Relaxed surfaces of Mn3FeCo4Sb2 (I4/mmm)

Miller indices refer to the conventional cell with roughly a = 4.1 Å, c = 17.4 Å. A slab's termination, or an adsorbate's site, needn't be the most stable one. Unless it was free, the lattice is the bulk crystal's, which may come from another functional.

A (001) slab (8 Co, 2 Fe, 6 Mn and 4 Sb atoms), relaxed in RPBE:
20
Lattice="4.1115 0 0 0 4.1115 0 0 0 29.3984" pbc="T T F"
Sb 0 0 7.084
Mn 2.056 2.056 7.325
Co 2.056 0 8.829
Co 0 2.056 8.829
Mn 0 0 10.239
Fe 2.056 2.056 10.251
Co 2.056 0 11.667
Co 0 2.056 11.667
Mn 2.056 2.056 13.245
Sb 0 0 13.333
Sb 2.056 2.056 16.066
Mn 0 0 16.154
Co 2.056 0 17.732
Co 0 2.056 17.732
Fe 0 0 19.147
Mn 2.056 2.056 19.16
Co 2.056 0 20.569
Co 0 2.056 20.569
Mn 0 0 22.074
Sb 2.056 2.056 22.314

A (001) slab with H added as an adsorbate (32 Co, 8 Fe, 1 H, 24 Mn and 16 Sb atoms, net moment 0.9 μB), relaxed in RPBE with the first 40 atoms held:
81
Lattice="8.223 0 0 0 8.223 0 0 0 29.3984" pbc="T T F"
Sb 0 0 5.834
Sb 4.111 0 5.834
Sb 0 4.111 5.834
Sb 4.111 4.111 5.834
Mn 2.056 2.056 6.075
Mn 6.167 2.056 6.075
Mn 2.056 6.167 6.075
Mn 6.167 6.167 6.075
Co 2.056 0 7.579
Co 6.167 0 7.579
Co 0 2.056 7.579
Co 4.111 2.056 7.579
Co 2.056 4.111 7.579
Co 6.167 4.111 7.579
Co 0 6.167 7.579
Co 4.111 6.167 7.579
Mn 0 0 8.989
Mn 4.111 0 8.989
Fe 2.056 2.056 9.001
Fe 6.167 2.056 9.001
Mn 0 4.111 8.989
Mn 4.111 4.111 8.989
Fe 2.056 6.167 9.001
Fe 6.167 6.167 9.001
Co 2.056 0 10.417
Co 6.167 0 10.417
Co 0 2.056 10.417
Co 4.111 2.056 10.417
Co 2.056 4.111 10.417
Co 6.167 4.111 10.417
Co 0 6.167 10.417
Co 4.111 6.167 10.417
Mn 2.056 2.056 11.995
Mn 6.167 2.056 11.995
Mn 2.056 6.167 11.995
Mn 6.167 6.167 11.995
Sb 0 0 12.083
Sb 4.111 0 12.083
Sb 0 4.111 12.083
Sb 4.111 4.111 12.083
Sb 2.055 2.055 14.818
Sb 6.168 2.055 14.818
Sb 2.055 6.168 14.818
Sb 6.168 6.168 14.818
Mn 0 0 14.902
Mn 4.111 0 14.902
Mn 0 4.111 14.902
Mn 4.111 4.111 14.902
Co 2.054 0 16.48
Co 6.169 0 16.48
Co 0 2.054 16.48
Co 4.111 2.055 16.481
Co 2.055 4.111 16.481
Co 6.168 4.111 16.481
Co 0 6.169 16.48
Co 4.111 6.168 16.481
Fe 0 0 17.91
Fe 4.111 0 17.897
Mn 2.054 2.054 17.911
Mn 6.169 2.054 17.911
Fe 0 4.111 17.897
Fe 4.111 4.111 17.897
Mn 2.054 6.169 17.911
Mn 6.169 6.169 17.911
Co 2.053 0 19.319
Co 6.17 0 19.319
Co 0 2.053 19.319
Co 4.111 2.055 19.317
Co 2.055 4.111 19.317
Co 6.168 4.111 19.317
Co 0 6.17 19.319
Co 4.111 6.168 19.317
Mn 4.111 0 20.815
Mn 0 4.111 20.815
Mn 4.111 4.111 20.82
Mn 0 0 20.921
Sb 2.048 2.048 21.06
Sb 6.175 2.048 21.06
Sb 2.048 6.175 21.06
Sb 6.175 6.175 21.06
H 0 0 22.55

A (001) slab with CO added as an adsorbate (1 C, 32 Co, 8 Fe, 24 Mn, 1 O and 16 Sb atoms, net moment 0.7 μB), relaxed in RPBE with the first 40 atoms held:
82
Lattice="8.223 0 0 0 8.223 0 0 0 29.3984" pbc="T T F"
Sb 0 0 5.834
Sb 4.111 0 5.834
Sb 0 4.111 5.834
Sb 4.111 4.111 5.834
Mn 2.056 2.056 6.075
Mn 6.167 2.056 6.075
Mn 2.056 6.167 6.075
Mn 6.167 6.167 6.075
Co 2.056 0 7.579
Co 6.167 0 7.579
Co 0 2.056 7.579
Co 4.111 2.056 7.579
Co 2.056 4.111 7.579
Co 6.167 4.111 7.579
Co 0 6.167 7.579
Co 4.111 6.167 7.579
Mn 0 0 8.989
Mn 4.111 0 8.989
Fe 2.056 2.056 9.001
Fe 6.167 2.056 9.001
Mn 0 4.111 8.989
Mn 4.111 4.111 8.989
Fe 2.056 6.167 9.001
Fe 6.167 6.167 9.001
Co 2.056 0 10.417
Co 6.167 0 10.417
Co 0 2.056 10.417
Co 4.111 2.056 10.417
Co 2.056 4.111 10.417
Co 6.167 4.111 10.417
Co 0 6.167 10.417
Co 4.111 6.167 10.417
Mn 2.056 2.056 11.995
Mn 6.167 2.056 11.995
Mn 2.056 6.167 11.995
Mn 6.167 6.167 11.995
Sb 0 0 12.083
Sb 4.111 0 12.083
Sb 0 4.111 12.083
Sb 4.111 4.111 12.083
Sb 2.058 2.036 14.819
Sb 6.171 2.036 14.819
Sb 2.058 6.149 14.819
Sb 6.171 6.149 14.819
Mn 0.003 4.091 14.902
Mn 4.115 4.091 14.904
Mn 0.003 8.203 14.902
Mn 4.115 8.203 14.902
Co 0.003 2.035 16.483
Co 4.115 2.034 16.485
Co 2.057 4.092 16.485
Co 6.172 4.092 16.485
Co 0.003 6.148 16.483
Co 4.115 6.149 16.485
Co 2.058 8.203 16.483
Co 6.171 8.203 16.483
Mn 2.056 2.033 17.913
Mn 6.173 2.033 17.913
Fe 0.003 4.091 17.902
Fe 4.115 4.091 17.897
Mn 2.056 6.15 17.913
Mn 6.173 6.15 17.913
Fe 0.003 8.203 17.906
Fe 4.115 8.203 17.902
Co 0.003 2.008 19.33
Co 4.115 2.035 19.318
Co 2.059 4.091 19.318
Co 6.171 4.091 19.318
Co 4.115 6.147 19.318
Co 0.003 6.174 19.33
Co 2.032 8.203 19.33
Co 6.197 8.203 19.33
Mn 0.003 4.092 20.804
Mn 4.115 4.091 20.816
Mn 4.115 8.203 20.804
Sb 2.047 2.024 21.049
Sb 6.182 2.024 21.049
Sb 2.048 6.158 21.049
Sb 6.182 6.158 21.049
Mn 0.003 8.203 21.022
C 0.003 8.204 22.979
O 0.004 8.205 24.138

A (001) slab (32 Co, 8 Fe, 24 Mn and 16 Sb atoms), relaxed in RPBE with the first 40 atoms held:
80
Lattice="8.223 0 0 0 8.223 0 0 0 29.3984" pbc="T T F"
Sb 0 0 5.834
Sb 4.111 0 5.834
Sb 0 4.111 5.834
Sb 4.111 4.111 5.834
Mn 2.056 2.056 6.075
Mn 6.167 2.056 6.075
Mn 2.056 6.167 6.075
Mn 6.167 6.167 6.075
Co 2.056 0 7.579
Co 6.167 0 7.579
Co 0 2.056 7.579
Co 4.111 2.056 7.579
Co 2.056 4.111 7.579
Co 6.167 4.111 7.579
Co 0 6.167 7.579
Co 4.111 6.167 7.579
Mn 0 0 8.989
Mn 4.111 0 8.989
Fe 2.056 2.056 9.001
Fe 6.167 2.056 9.001
Mn 0 4.111 8.989
Mn 4.111 4.111 8.989
Fe 2.056 6.167 9.001
Fe 6.167 6.167 9.001
Co 2.056 0 10.417
Co 6.167 0 10.417
Co 0 2.056 10.417
Co 4.111 2.056 10.417
Co 2.056 4.111 10.417
Co 6.167 4.111 10.417
Co 0 6.167 10.417
Co 4.111 6.167 10.417
Mn 2.056 2.056 11.995
Mn 6.167 2.056 11.995
Mn 2.056 6.167 11.995
Mn 6.167 6.167 11.995
Sb 0 0 12.083
Sb 4.111 0 12.083
Sb 0 4.111 12.083
Sb 4.111 4.111 12.083
Sb 2.057 2.048 14.815
Sb 6.169 2.048 14.815
Sb 2.057 6.16 14.815
Sb 6.169 6.16 14.815
Mn 0.001 4.104 14.902
Mn 4.113 4.104 14.902
Mn 0.001 8.215 14.902
Mn 4.113 8.215 14.902
Co 0.001 2.049 16.482
Co 4.113 2.049 16.481
Co 2.057 4.105 16.481
Co 6.168 4.105 16.481
Co 0.001 6.16 16.482
Co 4.113 6.16 16.481
Co 2.057 8.216 16.482
Co 6.168 8.216 16.482
Mn 2.057 2.049 17.912
Mn 6.169 2.049 17.912
Fe 0.001 4.104 17.898
Fe 4.113 4.104 17.898
Mn 2.057 6.161 17.912
Mn 6.169 6.161 17.912
Fe 0.001 8.216 17.899
Fe 4.113 8.216 17.898
Co 0.001 2.049 19.323
Co 4.113 2.048 19.322
Co 2.057 4.105 19.322
Co 6.169 4.105 19.322
Co 0.001 6.16 19.323
Co 4.113 6.16 19.322
Co 2.057 8.216 19.323
Co 6.168 8.216 19.323
Mn 0.001 4.104 20.826
Mn 4.113 4.104 20.824
Mn 0.001 8.216 20.831
Mn 4.113 8.216 20.826
Sb 2.057 2.049 21.067
Sb 6.168 2.049 21.067
Sb 2.057 6.161 21.067
Sb 6.168 6.161 21.067
